Relaxed structures: InAs/Al0.375Ga0.625Sb on Al0.375Ga0.625Sb(001)

Each layer is strained to the substrate's lattice, and an alloy is one quasirandom cell.

A superlattice of the two layers (Al9As24Ga15In24Sb24), relaxed in r2SCAN:
96
Lattice="8.6691 0 0 0 8.6691 0 0 0 36.4974" pbc="T T T"
In 0 4.342 0.747
In 0 8.663 0.747
In 4.335 8.663 0.748
In 4.335 4.343 0.753
As 2.166 4.338 2.261
As 6.504 4.338 2.261
As 2.167 8.667 2.259
As 6.502 8.667 2.259
In 2.167 2.168 3.772
In 6.502 2.168 3.772
In 2.167 6.503 3.777
In 6.502 6.503 3.777
As 0 2.168 5.281
As 4.335 2.168 5.28
As 0 6.503 5.285
As 4.335 6.503 5.284
In 0 0.002 6.794
In 4.335 0.002 6.793
In 0 4.335 6.793
In 4.335 4.335 6.793
As 2.168 0.001 8.302
As 6.502 0.001 8.302
As 2.167 4.335 8.302
As 6.502 4.335 8.302
In 2.167 2.168 9.812
In 6.502 2.168 9.812
In 2.167 6.503 9.812
In 6.502 6.503 9.812
As 0 2.168 11.32
As 4.335 2.168 11.32
As 0 6.503 11.321
As 4.335 6.503 11.322
In 0 0.001 12.83
In 4.335 0.001 12.831
In 0 4.335 12.83
In 4.335 4.334 12.83
As 2.167 0.002 14.339
As 6.502 0.002 14.339
As 2.168 4.333 14.338
As 6.501 4.333 14.338
In 2.168 2.169 15.85
In 6.502 2.169 15.85
In 2.168 6.501 15.843
In 6.501 6.501 15.843
As 0 2.168 17.378
As 4.335 2.166 17.374
As 0 6.498 17.367
As 4.335 6.503 17.364
Ga 0 4.34 18.678
Ga 4.335 4.341 18.672
Al 0 8.661 18.652
Ga 4.335 8.663 18.68
Sb 2.169 4.34 20.195
Sb 6.5 4.34 20.195
Sb 2.168 8.66 20.197
Sb 6.501 8.66 20.197
Al 2.172 2.166 21.729
Al 6.497 2.166 21.729
Ga 2.173 6.498 21.723
Ga 6.496 6.498 21.723
Sb 0 6.502 23.249
Sb 0 2.165 23.265
Sb 4.335 2.174 23.275
Sb 4.335 6.494 23.26
Al 0 4.338 24.797
Ga 4.335 4.339 24.8
Al 0 8.664 24.804
Al 4.335 8.666 24.808
Sb 2.177 4.337 26.332
Sb 6.492 4.337 26.332
Sb 2.167 8.666 26.347
Sb 6.502 8.666 26.347
Ga 2.173 2.174 27.867
Ga 6.496 2.174 27.867
Ga 2.174 6.494 27.867
Ga 6.495 6.494 27.867
Sb 0 2.179 29.385
Sb 4.335 2.169 29.399
Sb 0 6.49 29.379
Sb 4.335 6.501 29.395
Ga 0 4.339 30.916
Ga 4.335 4.34 30.921
Al 0 8.663 30.912
Ga 4.335 8.665 30.921
Sb 2.167 4.338 32.443
Sb 6.502 4.338 32.443
Sb 2.173 8.665 32.449
Sb 6.496 8.665 32.449
Al 2.17 2.168 33.99
Al 6.499 2.168 33.99
Ga 2.17 6.499 33.975
Ga 6.499 6.499 33.975
Sb 0 2.168 35.506
Sb 4.335 2.172 35.511
Sb 0 6.502 35.485
Sb 4.335 6.5 35.49
